Relaxed structures from a DFT study of Ta in place of Hf paired with N in place of O at the 180° domain wall on (010) in polar orthorhombic (Pca21) HfO2

They can include metastable forms and reference structures, such as a clean host or a free molecule. Learned potentials proposed many of the starting structures, and made any amorphous part.

The defect with the wall at one place (Hf55NO111Ta), relaxed in r2SCAN+rVV10:
168
Lattice="5.0433 5.2312 0 -5.0433 5.2312 0 0.0001 0.0002 35.0619" pbc="T T T"
O -1.219 1.367 0.223
O -3.74 6.48 0.222
O 1.303 6.48 0.222
O -1.219 6.598 0.223
Hf 0.081 2.795 1.15
Hf -2.441 5.051 1.149
Hf 2.603 5.05 1.149
Hf 0.081 8.026 1.15
O -3.09 3.281 2.108
O 1.954 3.281 2.108
O -0.568 4.563 2.109
O -0.569 9.794 2.109
O -0.556 1.944 2.879
O -3.078 5.899 2.879
O 1.965 5.899 2.879
O -0.556 7.176 2.879
Hf 0.106 0.172 3.838
Hf 0.106 5.403 3.838
Hf -2.416 7.67 3.837
Hf 2.627 7.67 3.837
O -1.156 3.845 4.793
O -3.677 3.995 4.793
O 1.366 3.995 4.793
O -1.155 9.076 4.793
O -1.157 1.227 5.21
O -1.157 6.458 5.21
O -3.678 6.613 5.21
O 1.365 6.613 5.21
Hf 0.104 2.783 6.167
Hf -2.417 5.055 6.166
Hf 2.626 5.055 6.167
Hf 0.104 8.014 6.167
O -3.101 3.296 7.146
O 1.942 3.296 7.145
O -0.579 4.541 7.145
O -0.58 9.772 7.146
O -0.576 1.925 7.874
O -3.098 5.912 7.873
O 1.947 5.91 7.875
O -0.575 7.155 7.874
Hf 0.111 0.166 8.852
Hf 0.111 5.394 8.854
Hf -2.41 7.67 8.851
Hf 2.632 7.671 8.854
O -1.148 3.834 9.815
O -3.67 4.002 9.816
O 1.373 3.997 9.818
O -1.147 9.066 9.817
O -1.147 1.218 10.225
O -1.149 6.45 10.22
O -3.669 6.616 10.221
O 1.373 6.615 10.221
Hf 0.114 2.777 11.188
Hf -2.412 5.059 11.188
Hf 2.635 5.051 11.186
Hf 0.112 8.011 11.184
O -3.099 3.298 12.164
O 1.945 3.295 12.174
O -0.579 4.534 12.16
O -0.581 9.763 12.18
O -0.571 1.919 12.898
O -3.098 5.915 12.893
O 1.954 5.911 12.882
O -0.578 7.149 12.883
Hf 0.115 0.159 13.884
Hf 0.117 5.391 13.859
Hf -2.393 7.675 13.882
Hf 2.645 7.677 13.86
O -1.145 3.837 14.831
O -3.655 4.011 14.833
O 1.369 4 14.839
O -1.115 9.042 14.881
O -1.133 6.429 15.234
O -3.659 6.616 15.242
O 1.377 6.631 15.195
O -1.135 1.222 15.27
Hf 0.12 2.789 16.192
Hf -2.415 5.058 16.207
Hf 2.61 5.082 16.235
Hf 0.144 7.973 16.211
O -3.091 3.318 17.163
O 1.953 3.266 17.163
O -0.618 4.498 17.206
O -0.508 9.799 17.26
O -3.2 5.883 17.936
N 1.914 5.936 17.9
O -0.684 7.155 17.874
O -0.493 1.9 17.963
Hf 0.143 5.435 18.842
Hf 2.605 7.63 18.847
Ta 0.066 0.177 18.888
Hf -2.46 7.675 18.886
O -3.748 4.052 19.798
O -1.164 9.124 19.788
O -1.194 3.824 19.884
O 1.34 3.987 19.856
O -1.132 1.177 20.22
O -3.726 6.589 20.239
O -1.179 6.505 20.264
O 1.365 6.647 20.319
Hf 0.084 2.807 21.208
Hf -2.416 5.06 21.194
Hf 2.592 5.064 21.214
Hf 0.074 8.036 21.215
O -3.11 3.31 22.162
O 1.956 3.285 22.159
O -0.567 4.574 22.18
O -0.594 9.798 22.167
O -0.602 1.95 22.921
O -3.105 5.911 22.927
O 1.942 5.901 22.949
O -0.575 7.192 22.947
Hf 0.067 0.188 23.889
Hf 0.068 5.419 23.907
Hf -2.452 7.67 23.897
Hf 2.583 7.678 23.89
O 1.291 3.868 24.821
O -1.232 3.988 24.824
O 3.813 3.991 24.824
O 1.289 9.105 24.822
O -1.202 1.258 25.27
O 1.318 1.373 25.272
O -1.204 6.487 25.28
O 1.321 6.609 25.281
Hf 0.021 2.8 26.203
Hf -2.502 5.056 26.204
Hf 2.545 5.059 26.202
Hf 0.021 8.036 26.205
O -1.851 3.287 27.161
O -4.372 4.572 27.162
O 0.67 4.572 27.158
O -1.852 8.519 27.161
O 0.664 1.953 27.933
O -1.859 5.904 27.935
O 3.187 5.905 27.932
O 0.662 7.185 27.936
Hf 0.007 0.181 28.893
Hf 0.007 5.411 28.891
Hf -2.514 7.676 28.892
Hf 2.528 7.676 28.892
O 1.271 3.858 29.839
O -1.25 3.997 29.84
O 3.793 3.997 29.84
O 1.271 9.089 29.84
O -1.25 1.382 30.267
O -3.772 6.473 30.267
O 1.271 6.472 30.267
O -1.25 6.613 30.267
Hf 0.009 2.794 31.217
Hf -2.512 5.059 31.216
Hf 2.53 5.059 31.216
Hf 0.009 8.025 31.217
O -1.854 3.286 32.173
O -4.375 4.566 32.173
O 0.669 4.565 32.173
O -1.854 8.517 32.173
O 0.678 1.952 32.947
O -1.843 5.898 32.947
O 3.201 5.898 32.946
O 0.679 7.183 32.947
Hf 0.032 0.181 33.905
Hf 0.032 5.413 33.905
Hf -2.49 7.668 33.904
Hf 2.553 7.667 33.904
O -1.19 3.864 34.831
O -3.712 3.984 34.831
O 1.332 3.984 34.831
O -1.19 9.095 34.831
